Relaxed surfaces of CsHg2Pb4 (Cmmm)

Miller indices refer to the conventional cell with roughly a = 5.3 Å, b = 18.5 Å, c = 5.2 Å. A slab's termination, or an adsorbate's site, needn't be the most stable one. Unless it was free, the lattice is the bulk crystal's, which may come from another functional.

A (010) slab (4 Cs, 8 Hg and 16 Pb atoms), relaxed in r2SCAN:
28
Lattice="7.3131 0 0 -0.3692 7.3037 0 0 0 34.5606" pbc="T T F"
Cs 0 0 8.403
Hg 3.657 0 9.394
Hg -0.185 3.652 9.394
Pb 1.717 1.806 11.69
Pb 5.451 1.77 11.71
Pb 1.492 5.534 11.71
Pb 5.227 5.498 11.69
Pb 3.472 3.652 13.718
Pb 3.657 0 13.773
Pb -0.185 3.652 13.773
Pb 0 0 13.852
Hg 1.776 1.868 15.793
Hg 5.168 5.435 15.793
Cs 5.413 1.806 17.28
Cs 1.531 5.498 17.28
Hg 1.776 1.868 18.768
Hg 5.168 5.435 18.768
Pb 0 0 20.709
Pb 3.657 0 20.788
Pb -0.185 3.652 20.788
Pb 3.472 3.652 20.842
Pb 1.717 1.806 22.871
Pb 5.451 1.77 22.851
Pb 1.492 5.534 22.851
Pb 5.227 5.498 22.871
Hg 3.657 0 25.167
Hg -0.185 3.652 25.167
Cs 0 0 26.157

A (010) slab with Pb4 beyond the crystal's formula (1 Cs, 2 Hg and 8 Pb atoms), relaxed in r2SCAN:
11
Lattice="5.3001 0 0 0 5.0389 0 0 0 27.6141" pbc="T T F"
Pb 0 0 8.209
Pb 2.65 2.519 8.175
Pb 2.65 0 10.303
Pb 0 2.519 10.311
Hg 2.65 2.519 12.315
Cs 0 0 13.807
Hg 2.65 2.519 15.299
Pb 2.65 0 17.312
Pb 0 2.519 17.303
Pb 0 0 19.405
Pb 2.65 2.519 19.439

A (010) slab with Cs2Pb6 beyond the crystal's formula (4 Cs, 4 Hg and 14 Pb atoms), relaxed in r2SCAN:
22
Lattice="5.0389 0 0 0 10.6001 0 0 0 27.6141" pbc="T T F"
Cs 2.519 2.65 7.177
Pb 2.519 7.95 8.307
Pb 0 5.458 8.495
Pb 0 10.442 8.495
Pb 0 2.65 10.357
Pb 2.519 5.36 10.533
Pb 0 7.95 10.537
Pb 2.519 10.54 10.533
Hg 2.519 2.65 12.193
Hg 2.519 7.95 12.545
Cs 0 0 13.807
Cs 0 5.3 13.807
Hg 2.519 2.65 15.069
Hg 2.519 7.95 15.421
Pb 2.519 0.06 17.081
Pb 0 2.65 17.078
Pb 2.519 5.24 17.081
Pb 0 7.95 17.257
Pb 0 0.158 19.119
Pb 0 5.142 19.119
Pb 2.519 2.65 19.307
Cs 2.519 7.95 20.437

A (010) slab with CsPb4 beyond the crystal's formula (4 Cs, 6 Hg and 16 Pb atoms), relaxed in r2SCAN:
26
Lattice="7.3131 0 0 -0.3692 7.3037 0 0 0 34.5606" pbc="T T F"
Cs 0 0 8.738
Hg -0.185 3.652 9.692
Pb 5.239 1.69 11.729
Pb 1.911 1.763 11.696
Pb 5.033 5.54 11.696
Pb 1.704 5.614 11.729
Pb -0.185 3.652 13.605
Pb 0 0 13.76
Pb 3.472 3.652 13.831
Pb 3.657 0 13.969
Hg 1.544 1.946 15.791
Hg 5.4 5.358 15.791
Cs 5.307 1.77 17.28
Cs 1.637 5.534 17.28
Hg 1.544 1.946 18.77
Hg 5.4 5.358 18.77
Pb 3.657 0 20.591
Pb 3.472 3.652 20.729
Pb 0 0 20.801
Pb -0.185 3.652 20.956
Pb 5.239 1.69 22.831
Pb 1.704 5.614 22.831
Pb 1.911 1.763 22.864
Pb 5.033 5.54 22.864
Hg -0.185 3.652 24.868
Cs 0 0 25.823

A (010) slab with CsPb4 beyond the crystal's formula (4 Cs, 6 Hg and 16 Pb atoms), relaxed in r2SCAN:
26
Lattice="5.0389 0 0 0 10.6001 0 0 0 34.5606" pbc="T T F"
Cs 0 0.085 8.768
Hg 2.519 8.104 9.52
Pb 0 7.563 11.543
Pb 2.519 5.244 11.595
Pb 2.519 0.53 11.675
Pb 0 2.761 11.733
Pb 0 10.228 13.481
Pb 2.519 7.825 13.628
Pb 0 5.199 13.827
Pb 2.519 2.731 13.912
Hg 2.519 0.048 15.617
Hg 2.519 5.457 15.905
Cs 0 2.65 17.28
Cs 0 7.95 17.28
Hg 2.519 10.443 18.656
Hg 2.519 5.252 18.944
Pb 2.519 2.569 20.649
Pb 0 0.102 20.734
Pb 2.519 8.075 20.932
Pb 0 5.672 21.08
Pb 0 2.539 22.827
Pb 2.519 4.77 22.885
Pb 2.519 0.056 22.965
Pb 0 8.337 23.018
Hg 2.519 7.796 25.041
Cs 0 5.216 25.792

A (010) slab with Hg2Pb8 beyond the crystal's formula (2 Cs, 6 Hg and 16 Pb atoms), relaxed in r2SCAN:
24
Lattice="7.3131 0 0 -0.3692 7.3037 0 0 0 31.5857" pbc="T T F"
Hg 5.208 5.478 7.961
Pb 0.133 0.14 10.202
Pb 3.517 0.132 10.16
Pb -0.045 3.519 10.16
Pb 3.339 3.512 10.202
Pb 5.208 5.478 12.15
Pb 5.392 1.826 12.312
Pb 1.551 5.478 12.312
Pb 1.736 1.826 12.464
Hg 6.948 3.824 14.311
Hg 3.468 7.132 14.311
Cs 0.086 0.09 15.793
Cs 3.386 3.562 15.793
Hg 6.948 3.824 17.275
Hg 3.468 7.132 17.275
Pb 1.736 1.826 19.122
Pb 5.392 1.826 19.273
Pb 1.551 5.478 19.273
Pb 5.208 5.478 19.435
Pb 0.133 0.14 21.384
Pb 3.517 0.132 21.426
Pb -0.045 3.519 21.426
Pb 3.339 3.512 21.384
Hg 5.208 5.478 23.625

A (010) slab with Cs2Pb8 beyond the crystal's formula (4 Cs, 4 Hg and 16 Pb atoms), relaxed in r2SCAN:
24
Lattice="7.3131 0 0 -0.3692 7.3037 0 0 0 34.5606" pbc="T T F"
Cs 0 0 9.026
Pb 5.275 1.938 11.744
Pb 1.864 1.961 11.712
Pb 5.08 5.343 11.712
Pb 1.669 5.366 11.744
Pb 0 0 13.591
Pb 3.657 0 13.8
Pb -0.185 3.652 13.8
Pb 3.472 3.652 13.92
Hg 1.615 1.699 15.775
Hg 5.329 5.605 15.775
Cs 5.336 1.88 17.28
Cs 1.608 5.424 17.28
Hg 1.615 1.699 18.785
Hg 5.329 5.605 18.785
Pb 3.472 3.652 20.64
Pb 3.657 0 20.76
Pb -0.185 3.652 20.76
Pb 0 0 20.97
Pb 5.275 1.938 22.817
Pb 1.864 1.961 22.848
Pb 5.08 5.343 22.848
Pb 1.669 5.366 22.817
Cs 0 0 25.535

A (241) slab (9 Cs, 18 Hg and 36 Pb atoms), relaxed in r2SCAN+rVV10:
63
Lattice="10.5621 0 0 -3.1554 10.6427 0 0 0 33.9854" pbc="T T F"
Hg 5.342 8.219 8.189
Pb 0.561 5.346 8.424
Cs 4.776 4.36 8.542
Pb 8.318 6.694 8.555
Pb 0.991 2.052 9.043
Pb 8.672 3.482 9.265
Hg 3.75 0.645 9.374
Pb 9.356 0.082 10.209
Pb -1.557 9.208 10.322
Hg 6.397 1.343 10.441
Cs 2.529 8.242 10.727
Hg 1.967 4.213 10.986
Pb 6.547 7.065 11.342
Pb -0.77 5.857 11.353
Pb -0.371 2.474 12.167
Pb 7.128 3.877 12.303
Hg 4.184 5.115 12.494
Cs 3.456 1.406 12.993
Hg -0.517 8.378 13.234
Pb 7.21 9.672 13.274
Pb 7.426 0.328 13.374
Pb 7.716 6.378 14.354
Pb 4.711 7.616 14.485
Hg 1.942 9.046 14.558
Cs 1.147 5.232 14.926
Pb 8.079 2.887 15.224
Hg 0.367 1.427 15.307
Pb 5.163 4.247 15.417
Pb 5.693 0.831 16.518
Pb 5.47 10.09 16.48
Hg 2.858 2.277 16.663
Cs -1.104 9.067 16.993
Hg 8.651 5.214 17.323
Pb 5.816 6.661 17.467
Pb 2.883 8.044 17.505
Pb 6.346 3.245 18.569
Hg 0.579 6.065 18.679
Pb 3.43 4.604 18.761
Cs -0.201 2.26 19.06
Hg 6.412 9.088 19.428
Pb 3.642 10.519 19.501
Pb 3.792 1.114 19.632
Pb 4.083 7.163 20.611
Pb 1.143 8.462 20.712
Hg -1.692 9.756 20.751
Cs 8.052 6.085 20.993
Hg 7.324 2.377 21.492
Pb 4.381 3.615 21.682
Pb 1.317 5.017 21.818
Pb 4.962 0.426 22.643
Pb 1.717 1.635 22.633
Hg 9.542 3.279 22.999
Cs 5.824 9.892 23.258
Hg 5.111 6.148 23.544
Pb -0.652 8.926 23.664
Pb 2.153 7.41 23.777
Hg 7.758 6.847 24.612
Pb 2.837 4.009 24.72
Pb -0.044 5.439 24.942
Pb 3.19 0.798 25.43
Cs 6.733 3.131 25.443
Pb 0.385 2.145 25.562
Hg 3.011 9.915 25.796

A (152) slab (6 Cs, 12 Hg and 24 Pb atoms), relaxed in r2SCAN+rVV10 with the first 14 atoms held:
42
Lattice="10.5621 0 0 0.4307 11.6912 0 0 0 26.9996" pbc="T T F"
Pb 8.344 1.723 11.961
Pb 0.205 4.053 12.099
Hg 5.511 2.842 12.793
Pb 7.811 5.177 12.855
Cs 3.821 6.339 12.973
Pb 10.392 7.501 13.091
Hg 2.13 9.835 13.153
Pb 7.436 8.625 13.847
Pb 9.859 10.955 13.985
Pb 6.472 0.388 14.74
Hg 4.603 9.744 14.678
Cs 2.482 1.55 14.858
Pb 9.053 2.712 14.976
Hg 0.791 5.046 15.039
Pb 2.1 1.678 8.52
Hg 7.312 0.625 8.599
Pb 10.914 11.069 8.643
Pb 9.896 3.023 9.137
Cs 6.023 4.098 9.076
Hg 4.137 7.361 9.336
Pb 1.872 4.937 9.384
Pb 9.72 6.404 9.911
Pb 1.421 8.597 10.359
Hg 6.83 7.536 10.775
Cs 5.084 10.926 10.844
Pb 9.087 10.013 11.04
Hg 3.139 2.783 11.231
Pb 0.853 0.645 11.386
Pb 5.829 3.988 15.63
Pb 8.463 6.032 15.89
Pb 5.708 7.475 16.676
Pb 8.172 9.682 16.85
Hg 3.175 5.451 16.905
Hg 10.079 0.358 17.042
Cs 1.58 8.754 16.956
Pb 5.515 11.235 17.5
Pb 7.305 1.826 17.761
Pb 4.369 2.868 18.242
Hg 2.167 0.468 18.579
Pb 6.713 5.014 18.571
Cs 0.234 3.8 18.717
Hg 9.077 7.339 18.966
